Relaxed structures from a DFT study of N on O's site in amorphous In-Ga oxide (In:Ga = 1:2)

They can include metastable forms and reference structures, such as a clean host or a free molecule. Learned potentials proposed many of the starting structures, and made any amorphous part.

A periodic cell (Ga48In24NO107, charge -1), relaxed in HSE06:
180
Lattice="13.0655 0 0 0 13.0655 0 0 0 13.0655" pbc="T T T"
O 11.935 0.156 0.007
O 4.311 7.716 0.092
O 7.378 8.949 0.244
Ga 1.852 10.003 0.419
O 7.468 4.116 0.489
O 12.246 8.118 0.531
Ga 7.569 2.284 0.616
O 3.791 2.58 0.693
O 1.235 0.719 0.94
O 9.364 2.05 0.946
N 11.572 5.145 0.906
O 3.13 5.64 1.077
Ga 0.389 5.027 1.188
O 6.617 6.586 1.312
O 11.315 10.966 1.347
In 3.335 0.453 1.383
O 7.879 12.165 1.424
Ga 12.802 12.255 1.448
O 1.903 8.489 1.473
O 11.838 2.369 1.768
Ga 3.194 3.95 1.76
Ga 3.353 7.355 1.785
O 1.317 11.211 1.805
O 1.383 3.673 1.929
Ga 7.512 5.171 2.008
Ga 9.532 11.302 2.038
Ga 7.293 8.515 2.067
O 5.676 9.512 2.066
O 6.615 1.773 2.186
Ga 12.89 7.972 2.28
Ga 10.399 1.503 2.422
O 4.973 12.414 2.379
O 8.943 9.65 2.483
Ga 10.898 5.59 2.624
O 0.631 6.339 2.553
In 0.603 1.949 2.735
Ga 6.736 13.007 2.653
O 9.155 5.153 2.814
O 11.121 7.442 2.937
O 10.061 12.806 2.948
O 12.769 13.063 3.091
Ga 4.856 10.687 3.159
O 2.626 1.034 3.271
O 4.234 7.08 3.289
O 4.118 3.638 3.373
Ga 5.847 2.905 3.488
O 7.952 7.555 3.485
Ga 1.583 10.448 3.461
O 6.822 4.421 3.575
O 0.172 9.244 3.556
Ga 9.664 8.338 3.781
O 11.814 4.711 3.978
O 3.283 10.206 3.978
O 10.111 2.06 4.193
O 7.607 12.71 4.214
In 0.534 5.762 4.568
O 12.802 2.058 4.721
In 8.296 5.646 4.72
O 1.646 4.07 4.821
O 5.598 10.958 4.804
Ga 13.061 0.143 4.904
O 5.506 1.693 4.853
O 10.302 9.728 4.904
In 9.576 0.217 4.972
Ga 3.93 7.022 5.03
O 0.917 11.368 4.991
In 3.448 0.819 5.118
Ga 11.181 3.361 5.065
Ga 3.422 4.049 5.087
In 12.218 10.227 5.117
O 2.102 7.096 5.299
O 9.696 7.082 5.319
Ga 7.161 11.499 5.594
O 9.554 4.265 5.785
O 4.423 5.36 5.891
O 11.639 12.407 5.853
O 1.43 0.603 6.031
O 4.883 8.247 6.007
O 7.534 9.632 6.05
O 7.005 6.359 6.203
In 4.236 10.207 6.189
O 3.259 2.611 6.298
O 12.595 6.437 6.252
O 8.964 11.861 6.33
Ga 6.511 1.635 6.419
O 8.41 1.55 6.526
In 0.95 2.723 6.464
O 3.744 12.366 6.534
Ga 6.633 8.114 6.562
Ga 10.786 6.743 6.696
O 12.032 3.484 6.782
O 6.847 3.583 6.818
O 12.928 9.329 6.821
In 9.399 9.834 6.833
O 6.594 12.731 6.91
In 1.413 7.917 7.039
Ga 8.694 3.341 7.07
Ga 5.903 5.156 7.124
In 1.75 11.781 7.071
O 2.514 9.795 7.353
O 1.442 4.647 7.552
O 10.402 8.237 7.752
Ga 11.632 12.325 7.793
O 5.394 1.503 7.883
Ga 12.805 5.301 7.926
Ga 5.039 12.626 8.03
Ga 3.868 2.436 8.107
O 10.96 5.61 8.136
O 5.108 10.716 8.075
In 8.502 13.061 8.106
O 10.795 10.706 8.21
O 10.577 0.646 8.251
O 3.055 7.241 8.339
Ga 11.902 9.149 8.316
O 6.88 8.309 8.376
O 0.249 11.991 8.401
O 0.391 1.918 8.454
O 4.186 4.209 8.53
Ga 2.718 5.435 8.627
O 0.246 7.07 8.64
O 3.004 0.969 8.748
In 11.524 2.546 8.666
O 9.546 3.259 8.702
O 6.346 5.693 8.848
O 8.202 11.216 9.027
In 3.172 9.028 9.535
In 6.514 10.085 9.521
Ga 7.489 7.092 9.61
O 7.8 1.213 9.658
Ga 1.534 1.307 9.716
O 12.447 4.298 9.689
O 12.691 9.307 9.938
O 5.37 12.693 9.903
Ga 10.756 5.511 9.986
O 9.042 6.252 10.031
O 2.447 10.919 10.095
Ga 8.901 2.6 10.325
In 5.611 4.389 10.261
O 2.078 5.228 10.304
Ga 0.274 7.603 10.408
In 9.685 10.609 10.357
O 8.164 8.964 10.52
In 0.379 11.26 10.467
Ga 6.239 1.114 10.608
O 11.379 11.839 10.604
O 4.958 2.437 10.727
O 4.868 9.486 10.684
O 7.483 3.629 10.887
O 0.854 0.194 10.982
O 2.076 2.604 11.022
Ga 0.75 4.088 11.066
O 11.843 6.701 11.073
O 1.946 7.973 11.091
O 10.302 1.728 11.188
In 4.036 11.696 11.247
O 10.16 4.292 11.374
O 6.873 6.697 11.437
Ga 10.634 0.017 11.736
O 4.63 5.251 11.864
In 8.391 5.266 11.884
O 9.099 12.062 11.916
Ga 3.614 2.159 11.959
In 2.757 6.25 12.04
O 10.285 9.428 12.01
O 12.817 2.827 12.095
O 6.099 11.336 12.106
Ga 8.697 8.402 12.196
O 3.7 0.36 12.382
O 6.957 1.048 12.409
Ga 0.361 1.16 12.464
O 0.935 5.317 12.524
O 0.334 10.458 12.491
Ga 7.482 12.314 12.697
Ga 5.662 6.463 12.823
Ga 11.293 6.65 12.857
O 9.441 6.856 12.88
In 10.991 3.212 13.022
In 5.357 9.581 12.96
Ga 11.73 9.808 13.024
O 3.486 10.627 13.032
